Relaxed structures from a DFT study of CO adsorbed on bare bixbyite Y2O3(111)

They can include metastable forms and reference structures, such as a clean host or a free molecule. Learned potentials proposed many of the starting structures, and made any amorphous part.

A slab (CO73Y48), relaxed in r2SCAN+rVV10 with the first 40 atoms held:
122
Lattice="14.9658 0 0 -7.4829 12.9608 0 0 0 25" pbc="T T F"
O -0.028 6.558 5
O -1.793 9.699 5
O 1.81 9.658 5.001
O 3.585 6.307 5.317
O -3.818 6.697 5.316
O 0.222 12.912 5.317
O 9.199 3.11 5.449
O 7.665 6.412 5.45
O 10.955 0.029 5.457
O 5.573 3.434 5.451
O 2.027 3.454 5.459
O 9.457 9.473 5.458
Y 7.277 2.026 5.811
Y 9.565 5.29 5.811
Y 5.596 5.64 5.811
Y -0.003 8.639 5.75
Y -1.866 5.791 5.893
Y 3.393 8.45 5.894
Y -1.538 11.675 5.894
Y 11.103 2.109 6.04
Y 3.754 2.286 6.041
Y 1.62 5.535 6.039
Y 7.582 8.562 6.041
Y -3.504 8.785 6.039
Y 1.873 11.597 6.039
Y 0.318 2.337 6.259
Y -5.621 11.512 6.259
Y 5.294 12.068 6.259
O 1.976 0.774 6.368
O 13.301 1.325 6.368
O 7.161 10.857 6.368
O 5.379 0.816 6.641
O 11.563 4.25 6.64
O 5.496 7.889 6.642
O -0.355 4.382 6.806
O 3.86 10.463 6.805
O -3.515 11.072 6.805
O -1.696 7.598 7.076
O 1.743 7.694 7.076
O -0.058 10.624 7.076
O 7.554 2.279 7.978
O 5.678 5.273 7.978
O 9.207 5.398 7.977
O 10.995 1.897 8.214
O 3.626 2.485 8.213
O 7.819 8.574 8.214
O 0.29 2.111 8.438
O 2.006 5.128 8.358
O -4.048 8.654 8.357
O -5.802 11.65 8.438
O 2.032 12.134 8.359
O 5.505 12.156 8.44
Y 2.135 0.876 8.831
Y 5.579 1.34 8.808
Y 13.133 1.411 8.834
Y 11.012 4.16 8.81
Y 5.851 7.457 8.809
Y 7.173 10.67 8.844
Y -0.004 4.319 9.018
Y 7.479 4.318 9.015
Y -3.745 10.798 9.015
Y 3.739 10.799 9.018
Y 9.109 1.18 9.226
Y 3.947 4.478 9.225
Y 1.825 7.226 9.201
Y 9.382 7.296 9.22
Y -2.142 7.76 9.201
Y 0.305 10.929 9.202
O -0.296 6.527 9.597
O 1.972 9.442 9.598
O -1.688 9.948 9.599
O -2.013 3.508 9.677
O 5.445 9.464 9.678
O -3.44 12.945 9.673
O 7.139 0.063 9.823
O 11.335 6.152 9.822
O 3.964 6.74 9.821
O 5.753 3.237 10.055
O 9.28 3.362 10.056
O 7.405 6.352 10.053
O 13.217 0.943 10.96
O 1.69 1.036 10.957
O 7.536 10.978 10.969
O 0.348 4.256 11.23
O -3.976 10.534 11.227
O 3.618 11.136 11.23
O 9.461 0.746 11.396
O 3.395 4.388 11.394
O 9.578 7.817 11.382
O 1.658 7.313 11.668
O -1.982 7.863 11.666
O 0.311 10.74 11.671
Y -0.324 6.301 11.777
Y 2.183 9.531 11.778
Y -1.872 10.083 11.779
Y 7.377 0.075 11.996
Y -1.628 3.104 11.995
Y 11.204 6.357 11.998
Y 3.856 6.53 11.994
Y 5.608 10.002 11.995
Y -3.978 12.822 11.979
Y 11.565 0.187 12.142
Y 1.858 2.845 12.139
Y 9.363 2.998 12.223
Y 5.395 3.349 12.222
Y 7.681 6.606 12.221
Y 9.034 9.895 12.154
Y 7.476 12.956 12.278
O 7.293 2.225 12.585
O -2.034 5.184 12.576
O 9.387 5.203 12.584
O 5.759 5.526 12.585
O 4.005 8.61 12.576
O -1.985 12.124 12.582
O 3.812 1.94 12.712
O 11.374 2.33 12.717
O 7.251 8.678 12.71
O 0.021 2.077 13.031
O 5.667 11.942 13.038
O -5.684 11.915 13.055
C -4.701 10.125 14.532
O -4.283 10.573 15.48

A slab (CO73Y48), relaxed in r2SCAN+rVV10 with the first 40 atoms held:
122
Lattice="14.9658 0 0 -7.4829 12.9608 0 0 0 25" pbc="T T F"
O -0.028 6.558 5
O -1.793 9.699 5
O 1.81 9.658 5.001
O 3.585 6.307 5.317
O -3.818 6.697 5.316
O 0.222 12.912 5.317
O 9.199 3.11 5.449
O 7.665 6.412 5.45
O 10.955 0.029 5.457
O 5.573 3.434 5.451
O 2.027 3.454 5.459
O 9.457 9.473 5.458
Y 7.277 2.026 5.811
Y 9.565 5.29 5.811
Y 5.596 5.64 5.811
Y -0.003 8.639 5.75
Y -1.866 5.791 5.893
Y 3.393 8.45 5.894
Y -1.538 11.675 5.894
Y 11.103 2.109 6.04
Y 3.754 2.286 6.041
Y 1.62 5.535 6.039
Y 7.582 8.562 6.041
Y -3.504 8.785 6.039
Y 1.873 11.597 6.039
Y 0.318 2.337 6.259
Y -5.621 11.512 6.259
Y 5.294 12.068 6.259
O 1.976 0.774 6.368
O 13.301 1.325 6.368
O 7.161 10.857 6.368
O 5.379 0.816 6.641
O 11.563 4.25 6.64
O 5.496 7.889 6.642
O -0.355 4.382 6.806
O 3.86 10.463 6.805
O -3.515 11.072 6.805
O -1.696 7.598 7.076
O 1.743 7.694 7.076
O -0.058 10.624 7.076
O 7.551 2.283 7.977
O 5.677 5.274 7.979
O 9.207 5.402 7.978
O 10.996 1.897 8.214
O 3.625 2.485 8.214
O 7.819 8.573 8.213
O 0.289 2.11 8.44
O 2.006 5.129 8.359
O -4.048 8.655 8.358
O -5.803 11.649 8.438
O 2.032 12.134 8.357
O 5.504 12.155 8.438
Y 2.135 0.876 8.834
Y 5.576 1.339 8.811
Y 13.134 1.409 8.844
Y 11.012 4.16 8.809
Y 5.851 7.454 8.808
Y 7.17 10.669 8.83
Y -0.004 4.318 9.018
Y 7.479 4.319 9.015
Y -3.744 10.799 9.018
Y 3.737 10.8 9.015
Y 9.107 1.183 9.22
Y 3.947 4.477 9.227
Y 1.825 7.227 9.202
Y 9.384 7.298 9.225
Y -2.141 7.761 9.201
Y 0.306 10.93 9.202
O -0.295 6.527 9.598
O 1.973 9.443 9.599
O -1.687 9.948 9.597
O -2.013 3.509 9.678
O 5.444 9.462 9.674
O -3.442 12.944 9.677
O 7.14 0.063 9.822
O 11.335 6.152 9.82
O 3.965 6.741 9.824
O 5.752 3.238 10.056
O 9.278 3.366 10.053
O 7.407 6.355 10.055
O 13.218 0.941 10.969
O 1.688 1.039 10.96
O 7.532 10.974 10.957
O 0.349 4.254 11.23
O -3.975 10.527 11.23
O 3.624 11.132 11.227
O 9.46 0.752 11.382
O 3.395 4.389 11.396
O 9.582 7.822 11.394
O 1.659 7.316 11.671
O -1.982 7.863 11.668
O 0.314 10.74 11.666
Y -0.323 6.299 11.778
Y 2.182 9.535 11.78
Y -1.868 10.086 11.776
Y 7.382 0.074 11.998
Y -1.629 3.098 11.995
Y 11.207 6.35 11.994
Y 3.856 6.53 11.996
Y 5.607 9.99 11.978
Y -3.984 12.814 11.995
Y 1.859 2.847 12.143
Y 9.015 9.924 12.139
Y 11.532 0.184 12.154
Y 9.36 3.001 12.221
Y 5.394 3.348 12.224
Y 7.683 6.609 12.222
Y 14.962 0.003 12.277
O 7.292 2.225 12.584
O -2.032 5.182 12.576
O 9.386 5.205 12.585
O 5.76 5.528 12.585
O 4.006 8.613 12.583
O -1.979 12.125 12.575
O 3.811 1.94 12.717
O 11.369 2.337 12.71
O 7.254 8.684 12.711
O 0.023 2.077 13.038
O -5.698 11.899 13.031
O 5.677 11.921 13.054
C 3.668 11.994 14.549
O 3.871 11.429 15.505

A slab (CO73Y48), relaxed in r2SCAN+rVV10 with the first 40 atoms held:
122
Lattice="14.9658 0 0 -7.4829 12.9608 0 0 0 25" pbc="T T F"
O -0.028 6.558 5
O -1.793 9.699 5
O 1.81 9.658 5.001
O 3.585 6.307 5.317
O -3.818 6.697 5.316
O 0.222 12.912 5.317
O 9.199 3.11 5.449
O 7.665 6.412 5.45
O 10.955 0.029 5.457
O 5.573 3.434 5.451
O 2.027 3.454 5.459
O 9.457 9.473 5.458
Y 7.277 2.026 5.811
Y 9.565 5.29 5.811
Y 5.596 5.64 5.811
Y -0.003 8.639 5.75
Y -1.866 5.791 5.893
Y 3.393 8.45 5.894
Y -1.538 11.675 5.894
Y 11.103 2.109 6.04
Y 3.754 2.286 6.041
Y 1.62 5.535 6.039
Y 7.582 8.562 6.041
Y -3.504 8.785 6.039
Y 1.873 11.597 6.039
Y 0.318 2.337 6.259
Y -5.621 11.512 6.259
Y 5.294 12.068 6.259
O 1.976 0.774 6.368
O 13.301 1.325 6.368
O 7.161 10.857 6.368
O 5.379 0.816 6.641
O 11.563 4.25 6.64
O 5.496 7.889 6.642
O -0.355 4.382 6.806
O 3.86 10.463 6.805
O -3.515 11.072 6.805
O -1.696 7.598 7.076
O 1.743 7.694 7.076
O -0.058 10.624 7.076
O 7.553 2.281 7.978
O 5.681 5.275 7.978
O 9.208 5.403 7.979
O 10.994 1.897 8.213
O 3.625 2.484 8.214
O 7.82 8.574 8.215
O 0.288 2.11 8.438
O 2.006 5.129 8.357
O -4.047 8.654 8.36
O -5.803 11.65 8.44
O 2.033 12.134 8.358
O 5.504 12.157 8.438
Y 2.134 0.877 8.839
Y 5.577 1.339 8.809
Y 13.133 1.411 8.83
Y 11.01 4.161 8.808
Y 5.851 7.456 8.811
Y 7.171 10.669 8.834
Y -0.003 4.32 9.015
Y 7.48 4.319 9.016
Y -3.744 10.799 9.019
Y 3.738 10.799 9.017
Y 9.108 1.18 9.225
Y 3.949 4.478 9.222
Y 1.827 7.226 9.202
Y 9.384 7.299 9.228
Y -2.139 7.76 9.203
Y 0.306 10.929 9.201
O -0.294 6.525 9.601
O 1.973 9.443 9.595
O -1.686 9.947 9.599
O -2.016 3.508 9.673
O 5.445 9.464 9.677
O -3.442 12.945 9.679
O 7.14 0.062 9.82
O 11.336 6.15 9.825
O 3.965 6.739 9.825
O 5.754 3.236 10.054
O 9.28 3.363 10.055
O 7.409 6.356 10.057
O 13.218 0.944 10.958
O 1.689 1.046 10.966
O 7.535 10.977 10.961
O 0.342 4.247 11.222
O -3.975 10.527 11.231
O 3.618 11.134 11.23
O 9.461 0.746 11.393
O 3.398 4.383 11.384
O 9.586 7.82 11.398
O 1.66 7.316 11.66
O -1.976 7.859 11.673
O 0.314 10.74 11.669
Y -0.313 6.294 11.783
Y 2.183 9.53 11.775
Y -1.868 10.084 11.778
Y 7.377 0.074 11.994
Y -1.636 3.101 11.98
Y 11.21 6.35 11.998
Y 3.85 6.524 12.001
Y 5.603 10 11.995
Y -3.987 12.817 11.997
Y 11.565 0.186 12.139
Y 1.865 2.865 12.145
Y 9.015 9.923 12.141
Y 9.361 2.997 12.222
Y 5.395 3.349 12.222
Y 7.683 6.609 12.224
Y 14.964 0 12.284
O 7.292 2.224 12.585
O -2.025 5.178 12.589
O 9.388 5.203 12.585
O 5.76 5.526 12.584
O 4.005 8.606 12.576
O -1.982 12.125 12.577
O 3.809 1.944 12.722
O 11.372 2.331 12.71
O 7.255 8.685 12.716
O 0.011 2.086 13.048
O -5.698 11.9 13.036
O 5.667 11.941 13.033
O 1.222 4.592 14.324
C 0.355 4.091 14.87
